Relaxed structures from a DFT study of Ti substituting for Si at the coincidence interface of C54 TiSi2(001) with Ti-terminated TiN(111)

They can include metastable forms and reference structures, such as a clean host or a free molecule. Learned potentials proposed many of the starting structures, and made any amorphous part.

A periodic cell (N57Si83Ti119), relaxed in r2SCAN with the first 59 atoms held:
259
Lattice="11.873 4.1324 0 2.3153 12.3972 0 -0.4881 -0.3071 22.7451" pbc="T T T"
N 1.489 0.721 18.71
N 5.993 2.881 18.668
N 3.136 3.07 18.7
N 7.623 5.269 18.695
N 4.684 5.479 18.718
N 9.222 7.666 18.739
N 3.45 8.088 18.72
N 10.833 10.036 18.676
N 7.937 10.29 18.726
N 2.166 10.709 18.737
N 12.441 12.46 18.709
N 9.554 12.662 18.678
N 6.671 12.865 18.701
N 11.152 15.067 18.676
N 10.489 5.062 18.759
N 1.853 5.725 18.753
N 12.097 7.457 18.769
N 6.315 7.886 18.763
N 5.061 10.464 18.775
Ti 6.109 4.567 19.762
Ti 10.93 11.698 19.77
Ti 0.026 -0.016 19.913
Ti 4.564 2.109 19.883
Ti 1.655 2.391 19.912
Ti 8.968 4.285 19.94
Ti 7.717 6.919 19.888
Ti 4.81 7.104 19.927
Ti 12.232 9.164 19.925
Ti 9.324 9.356 19.869
Ti 3.497 9.743 19.923
Ti 8.077 11.992 19.931
Ti 5.141 12.143 19.874
Ti 12.467 14.15 19.894
Ti 9.672 14.332 19.906
Ti 3.227 4.673 19.955
Ti 10.572 6.721 20.025
Ti 1.941 7.447 19.95
Ti 6.492 9.552 20.028
Si 1.203 1.204 22.134
Si 3.486 2.709 22.093
Si 8.522 5.519 22.101
Si 6.182 6.657 22.086
Si 1.659 9.376 22.079
Si 10.833 9.557 22.088
Si 8.543 10.79 22.101
Si 3.856 11.013 22.117
Si 8.488 13.602 22.071
Si 10.798 15.091 22.109
Si 3.765 5.577 22.229
Si 1.316 6.602 22.236
Ti 6.071 3.892 22.257
Ti 1.279 3.96 22.319
Ti 10.782 3.991 22.339
Ti 3.899 8.213 22.34
Ti 8.494 8.15 22.325
Ti 6.212 12.269 22.303
Ti 10.915 12.4 22.256
Si 10.831 6.714 22.496
Si 6.184 9.599 22.482
Ti 5.417 2.24 1.524
Ti 12.552 14.634 1.529
Si 7.855 3.635 1.588
Si 3.073 3.652 1.627
Si 5.362 4.981 1.598
Ti 7.8 6.363 1.608
Si 3.029 9.088 1.633
Ti 10.177 10.502 1.6
Si 3.06 11.88 1.618
Si 7.842 11.855 1.649
Si 12.601 11.897 1.598
Si 10.108 13.243 1.581
Si 5.346 13.256 1.594
Ti 0.703 2.211 1.716
Si 10.126 5.008 1.686
Ti 3.043 6.368 1.678
Si 5.477 7.749 1.687
Si 10.167 7.76 1.72
Si 7.804 9.104 1.707
Si 12.497 9.107 1.682
Ti 5.387 10.529 1.693
Si 5.487 3.61 3.738
Si 10.215 11.914 3.741
Si 7.728 13.255 3.731
Si 12.487 13.258 3.739
Ti 10.148 14.631 3.748
Si 0.657 0.811 3.815
Ti 3.065 2.235 3.752
Si 0.722 3.631 3.794
Si 10.248 3.61 3.763
Si 7.785 4.944 3.759
Si 3.033 4.97 3.784
Ti 5.441 6.334 3.771
Ti 10.195 6.354 3.822
Si 7.846 7.725 3.784
Si 3.08 7.758 3.779
Si 5.388 9.103 3.775
Si 10.154 9.131 3.786
Ti 3.031 10.501 3.772
Ti 7.799 10.503 3.795
Ti 12.552 10.523 3.772
Si 5.446 11.924 3.791
Si 4.313 1.578 5.876
Si 1.842 2.872 5.894
Si 6.599 2.898 5.914
Ti 4.254 4.292 5.912
Ti 9.015 4.279 5.918
Si 6.665 5.642 5.908
Si 1.892 5.687 5.89
Si 4.222 7.021 5.867
Si 8.953 7.011 5.931
Ti 1.859 8.449 5.893
Ti 6.615 8.411 5.86
Ti 11.36 8.417 5.891
Si 4.268 9.83 5.879
Si 9.011 9.787 5.906
Si 6.559 11.154 5.893
Si 11.313 11.187 5.885
Ti 4.22 12.559 5.933
Ti 8.961 12.556 5.867
Si 11.39 13.963 5.909
Si 13.671 15.304 5.946
Si 11.428 5.666 5.955
Si 6.615 6.984 7.945
Ti 4.201 8.415 7.941
Ti 1.89 4.269 7.992
Si 1.781 7.035 7.99
Si 11.309 7.071 8.04
Si 6.583 9.725 8.03
Si 11.331 9.82 7.982
Si 8.956 11.152 7.977
Ti 6.566 12.562 7.979
Si 9.027 13.912 8.015
Si 1.938 1.542 8.097
Si 4.207 2.904 8.062
Ti 6.615 4.269 8.133
Si 4.261 5.736 8.071
Si 9.053 5.667 8.057
Ti 8.947 8.409 8.098
Si 1.93 9.792 8.093
Si 4.193 11.138 8.053
Ti 11.345 12.555 8.078
Si 11.308 15.279 8.099
Ti 11.425 4.286 8.156
Si 12.457 9.016 9.951
Si 7.832 11.927 9.951
Ti 0.577 2.212 10.133
Ti 5.563 2.288 10.104
Ti 7.792 6.171 10.13
Ti 2.85 6.252 10.108
Ti 5.607 7.796 10.103
Ti 10.141 10.464 10.12
Ti 5.519 10.576 10.142
Si 3.128 8.86 10.223
Ti 12.623 14.706 10.18
Si 2.923 3.495 10.335
Si 7.892 3.507 10.321
Si 10.111 7.824 10.332
Si 3.279 11.779 10.336
Si 12.491 11.956 10.336
Si 10.118 13.109 10.342
Si 5.6 13.315 10.307
Si 10.185 5.006 10.358
Si 5.112 5.158 10.377
Si 7.858 9.023 10.454
Ti 12.174 9.122 12.408
Ti 8.099 11.957 12.419
Ti 4.445 2.152 12.53
Ti 8.983 4.335 12.528
Ti 6.194 4.528 12.539
Ti 3.282 4.783 12.529
Ti 10.581 6.666 12.51
Ti 4.806 7.112 12.537
Ti 1.97 7.429 12.515
Ti 3.575 9.863 12.475
Ti 10.947 11.751 12.547
Ti 5.129 12.155 12.532
Ti 9.694 14.376 12.498
Ti -0.086 0.026 12.559
Ti 1.643 2.392 12.57
Ti 7.715 7.001 12.62
Ti 9.352 9.32 12.6
Ti 6.439 9.548 12.581
Ti 12.553 14.106 12.689
N 2.983 1.419 13.734
N 0.115 1.668 13.739
N 4.625 3.824 13.702
N 1.724 4.068 13.672
N 9.097 6.01 13.745
N 6.216 6.217 13.718
N 3.329 6.445 13.732
N 10.731 8.372 13.715
N 4.934 8.822 13.7
N 2.104 9.06 13.722
N 12.345 10.783 13.681
N 9.444 11.008 13.71
N 6.569 11.229 13.69
N 3.651 11.465 13.741
N 11.039 13.399 13.745
N 8.173 13.61 13.686
N 7.504 3.603 13.755
N 7.827 8.632 13.774
N 12.667 15.791 13.768
Ti 5.978 2.88 14.919
Ti 3.105 3.099 14.946
Ti 4.727 5.492 14.941
Ti 1.84 5.704 14.914
Ti 12.098 7.461 14.932
Ti 3.446 8.12 14.946
Ti 10.848 10.063 14.917
Ti 7.94 10.284 14.949
Ti 5.059 10.494 14.939
Ti 9.56 12.67 14.919
Ti 6.672 12.873 14.918
Ti 1.487 0.713 14.954
Ti 10.475 5.062 14.964
Ti 7.599 5.284 14.952
Ti 9.219 7.683 14.972
Ti 6.328 7.886 14.971
Ti 2.196 10.713 14.973
Ti 12.453 12.447 14.954
Ti 11.17 15.064 14.972
N -0.012 -0.006 16.241
N 4.484 2.15 16.201
N 1.603 2.383 16.227
N 8.989 4.343 16.23
N 6.096 4.55 16.206
N 3.213 4.77 16.211
N 10.609 6.727 16.234
N 7.721 6.948 16.236
N 4.828 7.161 16.226
N 1.958 7.376 16.219
N 12.217 9.118 16.213
N 9.333 9.332 16.223
N 6.443 9.55 16.235
N 3.572 9.768 16.237
N 10.941 11.72 16.204
N 8.052 11.944 16.21
N 5.183 12.157 16.222
N 12.565 14.122 16.231
N 9.67 14.329 16.207
Ti 2.984 1.429 17.49
Ti 0.114 1.662 17.529
Ti 7.489 3.61 17.466
Ti 4.591 3.828 17.471
Ti 1.724 4.048 17.514
Ti 9.103 6 17.519
Ti 6.207 6.221 17.488
Ti 3.338 6.426 17.505
Ti 10.725 8.387 17.51
Ti 7.817 8.603 17.529
Ti 4.951 8.831 17.534
Ti 2.057 9.043 17.503
Ti 12.335 10.78 17.475
Ti 9.439 10.985 17.464
Ti 6.561 11.207 17.515
Ti 3.683 11.437 17.498
Ti 11.061 13.395 17.475
Ti 8.184 13.605 17.473
Ti 12.684 15.792 17.522

A periodic cell (N57Si83Ti119), relaxed in r2SCAN with the first 59 atoms held:
259
Lattice="11.873 4.1324 0 2.3153 12.3972 0 -0.4881 -0.3071 22.7451" pbc="T T T"
N 1.489 0.721 18.71
N 5.993 2.881 18.668
N 3.136 3.07 18.7
N 7.623 5.269 18.695
N 4.684 5.479 18.718
N 9.222 7.666 18.739
N 3.45 8.088 18.72
N 10.833 10.036 18.676
N 7.937 10.29 18.726
N 2.166 10.709 18.737
N 12.441 12.46 18.709
N 9.554 12.662 18.678
N 6.671 12.865 18.701
N 11.152 15.067 18.676
N 10.489 5.062 18.759
N 1.853 5.725 18.753
N 12.097 7.457 18.769
N 6.315 7.886 18.763
N 5.061 10.464 18.775
Ti 6.109 4.567 19.762
Ti 10.93 11.698 19.77
Ti 0.026 -0.016 19.913
Ti 4.564 2.109 19.883
Ti 1.655 2.391 19.912
Ti 8.968 4.285 19.94
Ti 7.717 6.919 19.888
Ti 4.81 7.104 19.927
Ti 12.232 9.164 19.925
Ti 9.324 9.356 19.869
Ti 3.497 9.743 19.923
Ti 8.077 11.992 19.931
Ti 5.141 12.143 19.874
Ti 12.467 14.15 19.894
Ti 9.672 14.332 19.906
Ti 3.227 4.673 19.955
Ti 10.572 6.721 20.025
Ti 1.941 7.447 19.95
Ti 6.492 9.552 20.028
Si 1.203 1.204 22.134
Si 3.486 2.709 22.093
Si 8.522 5.519 22.101
Si 6.182 6.657 22.086
Si 1.659 9.376 22.079
Si 10.833 9.557 22.088
Si 8.543 10.79 22.101
Si 3.856 11.013 22.117
Si 8.488 13.602 22.071
Si 10.798 15.091 22.109
Si 3.765 5.577 22.229
Si 1.316 6.602 22.236
Ti 6.071 3.892 22.257
Ti 1.279 3.96 22.319
Ti 10.782 3.991 22.339
Ti 3.899 8.213 22.34
Ti 8.494 8.15 22.325
Ti 6.212 12.269 22.303
Ti 10.915 12.4 22.256
Si 10.831 6.714 22.496
Si 6.184 9.599 22.482
Ti 5.408 2.263 1.523
Ti 12.541 14.654 1.529
Si 3.066 3.677 1.63
Si 7.842 3.661 1.592
Si 5.351 5.006 1.603
Ti 7.787 6.388 1.614
Si 3.018 9.104 1.632
Ti 10.166 10.523 1.597
Si 3.049 11.897 1.617
Si 12.593 11.917 1.601
Si 5.338 13.275 1.583
Si 10.099 13.265 1.575
Ti 0.698 2.234 1.708
Si 10.114 5.033 1.674
Ti 3.034 6.39 1.685
Si 5.464 7.767 1.711
Si 10.16 7.782 1.717
Si 7.793 9.118 1.71
Si 12.484 9.131 1.672
Ti 5.377 10.54 1.693
Si 7.83 11.875 1.65
Ti 3.015 2.258 3.745
Si 5.439 3.639 3.742
Si 10.166 11.942 3.737
Si 7.683 13.284 3.726
Si 12.445 13.284 3.737
Ti 10.095 14.66 3.744
Si 0.597 0.838 3.787
Si 10.191 3.64 3.751
Si 0.668 3.659 3.782
Si 2.98 4.999 3.79
Si 7.711 4.981 3.775
Ti 5.382 6.366 3.803
Ti 10.126 6.387 3.811
Si 3.03 7.785 3.804
Si 7.784 7.762 3.805
Si 5.355 9.124 3.792
Si 10.096 9.162 3.779
Ti 2.991 10.522 3.766
Ti 7.753 10.533 3.794
Ti 12.501 10.55 3.769
Si 5.407 11.947 3.773
Si 4.263 1.618 5.872
Si 1.794 2.923 5.875
Si 6.545 2.946 5.914
Ti 4.198 4.331 5.914
Ti 8.97 4.341 5.913
Si 1.835 5.737 5.891
Si 11.379 5.736 5.904
Si 4.147 7.082 5.921
Si 8.891 7.063 5.939
Ti 6.55 8.447 5.919
Ti 1.797 8.505 5.919
Ti 11.308 8.474 5.875
Si 8.958 9.842 5.903
Si 4.198 9.852 5.897
Si 6.514 11.204 5.888
Si 11.261 11.243 5.879
Ti 4.171 12.609 5.879
Ti 8.917 12.61 5.858
Si 11.333 14.011 5.897
Si 13.636 15.346 5.905
Si 6.618 5.712 5.953
Ti 1.815 4.308 7.974
Ti 11.265 4.359 8.015
Si 1.72 7.078 8.01
Si 11.227 7.113 7.999
Ti 4.144 8.48 8.048
Si 6.572 9.867 8.01
Si 11.275 9.872 7.968
Si 4.157 11.196 7.957
Si 8.888 11.216 7.977
Ti 6.468 12.623 7.987
Si 8.911 13.951 8.015
Si 11.161 15.339 8.037
Si 1.783 1.526 8.08
Si 4.128 2.95 8.068
Ti 6.511 4.337 8.145
Si 4.187 5.743 8.065
Si 8.965 5.729 8.082
Si 6.486 7.079 8.104
Ti 8.903 8.475 8.086
Si 1.822 9.935 8.126
Ti 11.274 12.611 8.076
Si 12.436 9.13 9.935
Si 7.702 11.922 9.968
Ti 5.428 2.231 10.107
Ti 0.513 2.357 10.103
Ti 2.873 6.379 10.111
Ti 5.41 10.543 10.15
Ti 10.103 10.519 10.106
Ti 12.277 14.711 10.142
Ti 7.746 6.277 10.174
Si 5.406 7.91 10.205
Ti 3.072 11.78 10.182
Si 2.856 3.577 10.297
Si 7.68 3.627 10.338
Si 10.071 7.881 10.323
Si 2.897 9.03 10.306
Si 7.779 9.128 10.344
Si 12.438 11.974 10.345
Si 9.989 13.115 10.315
Si 5.342 13.361 10.347
Si 10.299 4.958 10.384
Si 5.103 5.151 10.368
Ti 12.19 9.095 12.4
Ti 8.129 11.936 12.419
Ti 1.666 2.353 12.524
Ti 8.983 4.32 12.518
Ti 3.301 4.772 12.511
Ti 10.587 6.663 12.493
Ti 4.865 7.063 12.502
Ti 1.994 7.41 12.534
Ti 6.454 9.488 12.53
Ti 10.96 11.755 12.528
Ti 9.714 14.38 12.486
Ti -0.062 0.007 12.606
Ti 4.461 2.135 12.566
Ti 6.187 4.507 12.554
Ti 9.345 9.301 12.566
Ti 3.622 9.804 12.585
Ti 5.183 12.116 12.58
Ti 12.623 14.096 12.627
Ti 7.742 6.954 12.67
N 2.992 1.403 13.743
N 0.128 1.659 13.73
N 4.628 3.809 13.711
N 1.737 4.046 13.66
N 6.233 6.194 13.739
N 3.35 6.427 13.725
N 10.737 8.366 13.699
N 4.97 8.782 13.722
N 2.126 9.038 13.742
N 12.352 10.768 13.666
N 9.463 10.991 13.697
N 6.599 11.194 13.691
N 11.079 13.4 13.722
N 8.195 13.596 13.684
N 7.521 3.59 13.759
N 9.117 5.99 13.754
N 7.843 8.615 13.764
N 3.685 11.447 13.759
N 12.683 15.777 13.76
Ti 5.993 2.868 14.925
Ti 3.11 3.087 14.94
Ti 4.737 5.475 14.941
Ti 1.845 5.692 14.907
Ti 12.108 7.448 14.917
Ti 10.857 10.057 14.906
Ti 7.954 10.27 14.937
Ti 12.472 12.437 14.942
Ti 9.572 12.664 14.907
Ti 6.693 12.861 14.926
Ti 1.502 0.697 14.963
Ti 10.484 5.056 14.969
Ti 7.613 5.263 14.964
Ti 9.236 7.674 14.974
Ti 6.341 7.876 14.977
Ti 3.467 8.089 14.955
Ti 5.085 10.475 14.957
Ti 2.215 10.696 14.983
Ti 11.193 15.053 14.959
N -0.004 -0.015 16.245
N 4.489 2.142 16.201
N 1.608 2.378 16.225
N 8.998 4.333 16.232
N 6.102 4.541 16.211
N 3.217 4.762 16.208
N 10.618 6.721 16.233
N 7.734 6.938 16.241
N 4.839 7.149 16.233
N 1.963 7.365 16.217
N 12.224 9.111 16.205
N 9.343 9.325 16.22
N 6.458 9.539 16.241
N 3.584 9.756 16.244
N 10.95 11.715 16.196
N 8.068 11.936 16.205
N 5.195 12.149 16.227
N 12.573 14.113 16.227
N 9.682 14.321 16.201
Ti 2.987 1.426 17.491
Ti 0.117 1.659 17.526
Ti 7.494 3.605 17.465
Ti 4.594 3.822 17.472
Ti 1.725 4.044 17.512
Ti 9.109 5.996 17.522
Ti 6.211 6.217 17.491
Ti 3.34 6.421 17.506
Ti 10.729 8.384 17.505
Ti 7.822 8.6 17.529
Ti 4.955 8.827 17.538
Ti 2.06 9.038 17.504
Ti 12.338 10.775 17.474
Ti 9.445 10.981 17.461
Ti 6.568 11.203 17.514
Ti 3.687 11.433 17.507
Ti 11.065 13.39 17.469
Ti 8.189 13.601 17.474
Ti 12.688 15.788 17.52

A periodic cell (N57Si83Ti119), relaxed in r2SCAN with the first 59 atoms held:
259
Lattice="11.873 4.1324 0 2.3153 12.3972 0 -0.4881 -0.3071 22.7451" pbc="T T T"
N 1.489 0.721 18.71
N 5.993 2.881 18.668
N 3.136 3.07 18.7
N 7.623 5.269 18.695
N 4.684 5.479 18.718
N 9.222 7.666 18.739
N 3.45 8.088 18.72
N 10.833 10.036 18.676
N 7.937 10.29 18.726
N 2.166 10.709 18.737
N 12.441 12.46 18.709
N 9.554 12.662 18.678
N 6.671 12.865 18.701
N 11.152 15.067 18.676
N 10.489 5.062 18.759
N 1.853 5.725 18.753
N 12.097 7.457 18.769
N 6.315 7.886 18.763
N 5.061 10.464 18.775
Ti 6.109 4.567 19.762
Ti 10.93 11.698 19.77
Ti 0.026 -0.016 19.913
Ti 4.564 2.109 19.883
Ti 1.655 2.391 19.912
Ti 8.968 4.285 19.94
Ti 7.717 6.919 19.888
Ti 4.81 7.104 19.927
Ti 12.232 9.164 19.925
Ti 9.324 9.356 19.869
Ti 3.497 9.743 19.923
Ti 8.077 11.992 19.931
Ti 5.141 12.143 19.874
Ti 12.467 14.15 19.894
Ti 9.672 14.332 19.906
Ti 3.227 4.673 19.955
Ti 10.572 6.721 20.025
Ti 1.941 7.447 19.95
Ti 6.492 9.552 20.028
Si 1.203 1.204 22.134
Si 3.486 2.709 22.093
Si 8.522 5.519 22.101
Si 6.182 6.657 22.086
Si 1.659 9.376 22.079
Si 10.833 9.557 22.088
Si 8.543 10.79 22.101
Si 3.856 11.013 22.117
Si 8.488 13.602 22.071
Si 10.798 15.091 22.109
Si 3.765 5.577 22.229
Si 1.316 6.602 22.236
Ti 6.071 3.892 22.257
Ti 1.279 3.96 22.319
Ti 10.782 3.991 22.339
Ti 3.899 8.213 22.34
Ti 8.494 8.15 22.325
Ti 6.212 12.269 22.303
Ti 10.915 12.4 22.256
Si 10.831 6.714 22.496
Si 6.184 9.599 22.482
Ti 5.433 2.243 1.522
Ti 12.565 14.636 1.531
Si 7.87 3.641 1.585
Si 3.09 3.659 1.623
Si 5.377 4.987 1.603
Ti 7.816 6.368 1.617
Si 3.043 9.093 1.639
Ti 10.193 10.507 1.604
Si 3.075 11.88 1.62
Si 7.858 11.851 1.642
Si 12.62 11.899 1.592
Si 10.126 13.236 1.592
Si 5.361 13.254 1.596
Ti 0.718 2.215 1.716
Si 10.142 5.013 1.693
Ti 3.061 6.372 1.678
Si 5.495 7.752 1.695
Si 10.181 7.766 1.724
Si 7.813 9.103 1.713
Si 12.515 9.112 1.692
Ti 5.401 10.523 1.7
Ti 3.109 2.235 3.743
Si 5.531 3.61 3.732
Si 7.783 13.251 3.718
Si 12.527 13.257 3.731
Ti 10.188 14.634 3.747
Si 0.698 0.808 3.813
Si 0.762 3.634 3.799
Si 10.281 3.613 3.77
Si 3.068 4.979 3.786
Si 7.816 4.954 3.783
Ti 5.484 6.336 3.788
Ti 10.236 6.355 3.828
Si 7.889 7.736 3.806
Si 3.128 7.755 3.781
Si 5.449 9.1 3.801
Si 10.207 9.134 3.794
Ti 3.079 10.501 3.785
Ti 7.856 10.504 3.796
Ti 12.595 10.528 3.779
Si 5.494 11.918 3.785
Si 10.286 11.904 3.766
Si 4.367 1.564 5.838
Si 1.894 2.846 5.894
Si 6.657 2.909 5.916
Ti 4.302 4.286 5.892
Ti 9.062 4.287 5.938
Si 1.886 5.653 5.91
Si 6.723 5.667 5.942
Si 4.268 7.04 5.882
Si 9.003 7.009 5.946
Ti 6.671 8.404 5.918
Ti 11.418 8.406 5.911
Ti 1.907 8.466 5.867
Si 4.318 9.814 5.903
Si 9.071 9.778 5.913
Si 6.622 11.149 5.881
Ti 4.278 12.54 5.923
Ti 9.019 12.555 5.858
Si 11.436 13.956 5.892
Si 11.486 5.67 5.954
Si 11.4 11.094 6.004
Si 13.721 15.313 5.954
Si 1.941 7.061 7.906
Ti 6.658 12.57 7.938
Si 4.357 2.871 8.014
Ti 2.098 4.192 8.025
Si 4.354 5.705 8.019
Si 11.406 7.049 8.028
Ti 4.302 8.408 8.009
Si 6.747 9.837 8.003
Si 4.279 11.126 8.049
Si 9.233 11.104 7.954
Si 9.111 13.887 7.993
Si 2.036 1.507 8.074
Ti 6.694 4.293 8.141
Si 9.152 5.685 8.096
Si 6.635 7.027 8.09
Ti 9.034 8.399 8.095
Si 1.987 9.797 8.075
Ti 11.451 12.598 8.082
Si 11.373 15.287 8.098
Ti 11.501 4.291 8.168
Ti 11.715 9.669 8.455
Si 7.953 11.912 9.872
Ti 2.968 6.317 10.026
Ti 0.67 2.074 10.116
Ti 5.668 2.231 10.081
Ti 5.575 10.526 10.106
Ti 7.909 6.268 10.166
Si 5.581 7.913 10.214
Si 3.069 8.922 10.193
Ti 12.657 14.662 10.174
Si 3.306 3.286 10.312
Si 7.923 3.571 10.32
Si 5.288 5.279 10.328
Si 10.315 7.977 10.319
Ti 10.104 10.565 10.251
Si 3.323 11.697 10.335
Si 12.435 11.849 10.349
Si 5.768 13.157 10.293
Si 10.23 13.169 10.35
Si 1.321 4.478 10.41
Si 10.221 4.981 10.371
Si 7.883 9.031 10.38
Ti 8.059 11.96 12.396
Ti -0.085 0.031 12.541
Ti 4.429 2.159 12.494
Ti 8.983 4.351 12.534
Ti 6.172 4.513 12.545
Ti 3.233 4.799 12.479
Ti 10.573 6.675 12.496
Ti 4.817 7.097 12.488
Ti 1.966 7.45 12.49
Ti 12.104 9.158 12.492
Ti 6.416 9.502 12.524
Ti 3.536 9.863 12.478
Ti 5.107 12.144 12.513
Ti 9.684 14.388 12.5
Ti 1.616 2.444 12.565
Ti 9.317 9.316 12.592
Ti 10.931 11.769 12.579
Ti 7.694 6.975 12.66
Ti 12.536 14.12 12.697
N 2.965 1.428 13.701
N 0.103 1.676 13.733
N 4.599 3.831 13.681
N 1.695 4.094 13.689
N 6.196 6.205 13.719
N 3.317 6.452 13.706
N 10.696 8.372 13.736
N 4.92 8.814 13.683
N 2.088 9.062 13.725
N 12.335 10.803 13.701
N 9.417 11.011 13.714
N 6.55 11.214 13.663
N 3.64 11.466 13.737
N 8.16 13.613 13.673
N 7.502 3.608 13.757
N 9.089 6.016 13.752
N 7.809 8.631 13.771
N 11.025 13.412 13.76
N 12.662 15.799 13.768
Ti 1.479 0.717 14.941
Ti 5.962 2.881 14.909
Ti 3.093 3.11 14.932
Ti 4.715 5.496 14.926
Ti 1.832 5.713 14.919
Ti 12.084 7.464 14.945
Ti 3.438 8.116 14.932
Ti 10.824 10.071 14.93
Ti 7.918 10.285 14.937
Ti 5.053 10.493 14.922
Ti 9.541 12.675 14.922
Ti 6.659 12.88 14.9
Ti 10.47 5.067 14.961
Ti 7.585 5.28 14.962
Ti 9.209 7.684 14.978
Ti 6.313 7.885 14.968
Ti 2.19 10.717 14.973
Ti 12.443 12.452 14.959
Ti 11.159 15.07 14.978
N -0.015 -0.003 16.238
N 4.473 2.149 16.191
N 1.598 2.385 16.221
N 8.985 4.348 16.231
N 6.084 4.55 16.202
N 3.204 4.772 16.207
N 10.601 6.729 16.237
N 7.709 6.948 16.238
N 4.818 7.159 16.222
N 1.954 7.381 16.218
N 12.21 9.124 16.215
N 9.319 9.335 16.224
N 6.433 9.55 16.229
N 3.569 9.767 16.23
N 10.931 11.726 16.208
N 8.038 11.945 16.203
N 5.176 12.157 16.208
N 12.56 14.128 16.234
N 9.659 14.333 16.205
Ti 2.98 1.43 17.484
Ti 0.112 1.662 17.528
Ti 7.485 3.61 17.466
Ti 4.586 3.828 17.464
Ti 1.721 4.048 17.515
Ti 9.1 6 17.52
Ti 6.201 6.221 17.488
Ti 3.336 6.426 17.503
Ti 10.722 8.389 17.512
Ti 7.812 8.604 17.528
Ti 4.947 8.832 17.529
Ti 2.056 9.045 17.503
Ti 12.332 10.782 17.477
Ti 9.433 10.986 17.465
Ti 6.556 11.208 17.509
Ti 3.682 11.438 17.495
Ti 11.056 13.396 17.476
Ti 8.179 13.606 17.47
Ti 12.682 15.794 17.523
